Relaxed structures: I4/mmm MoSi2(110) on Fm-3m PtIn2(111)

1 cell of MoSi2(110) on 1 of PtIn2(111), with [1-1-1] along [10-1]; the film is strained by +0.1% and −0.1% in the plane and +0.1% along its normal. The learned potential PET-MAD placed the film on the substrate, for up to three pairs of terminations. DFT then relaxed up to 6 Å on each side of the interface, with the rest of the substrate held and the rest of the film rigid, and the same atoms of each slab alone.

The interface (8 In, 6 Mo, 4 Pt and 12 Si atoms), relaxed in r2SCAN+rVV10:
30
Lattice="4.5161 0 0 -2.2581 3.9111 0 0 0 40.32" pbc="T T F"
In 0.005 2.608 7.05
Pt 0.005 0 7.885
In 2.263 1.305 8.811
In 0.003 0.002 10.651
Pt 2.258 1.304 11.567
In 0 2.607 12.489
In 2.258 1.304 14.333
Pt -0.006 2.621 15.248
In 4.489 0.018 16.198
In -0.036 2.599 18.002
Pt 2.211 3.897 18.923
In 2.254 1.317 19.71
Si 1.308 0.758 22.086
Si -0.934 2.078 22.062
Mo 1.343 3.387 22.055
Si 0.175 0.101 24.269
Mo 2.455 1.417 24.298
Si 0.215 2.73 24.265
Si 1.336 0.769 26.543
Si -0.941 2.062 26.545
Mo 1.325 3.37 26.546
Si 0.182 0.106 28.803
Mo 2.455 1.414 28.803
Si 0.214 2.724 28.803
Mo 1.327 3.369 31.028
Si 1.337 0.767 31.069
Si -0.94 2.06 31.067
Mo 2.458 1.413 33.211
Si 0.181 0.1 33.298
Si 0.216 2.726 33.297

The slab of Fm-3m PtIn2(111) alone (8 In and 4 Pt atoms), relaxed in r2SCAN+rVV10:
12
Lattice="4.5161 0 0 -2.2581 3.9111 0 0 0 25.92" pbc="T T F"
In 0.005 2.608 6.606
Pt 0.005 0 7.442
In 2.263 1.305 8.367
In 0.003 0.002 10.208
Pt 2.258 1.304 11.124
In 0 2.607 12.046
In 2.258 1.304 13.89
Pt -0.015 2.616 14.812
In 4.491 0.014 15.74
In 0.044 2.58 17.573
Pt -2.22 3.886 18.47
In 2.266 1.297 19.361

The strained slab of I4/mmm MoSi2(110) alone (6 Mo and 12 Si atoms), relaxed in r2SCAN+rVV10:
18
Lattice="4.5161 0 0 -2.2581 3.9111 0 0 0 25.6" pbc="T T F"
Si 1.391 0.788 7.147
Si -0.945 2.062 7.147
Mo 1.352 3.381 7.234
Si 0.208 0.114 9.38
Mo 2.481 1.425 9.424
Si 0.238 2.737 9.38
Si 1.358 0.778 11.663
Si -0.912 2.073 11.663
Mo 1.352 3.381 11.666
Si 0.208 0.117 13.921
Mo 2.481 1.425 13.921
Si 0.24 2.735 13.921
Mo 1.353 3.379 16.146
Si 1.364 0.778 16.188
Si -0.914 2.071 16.185
Mo 2.484 1.423 18.329
Si 0.207 0.111 18.416
Si 0.242 2.737 18.415
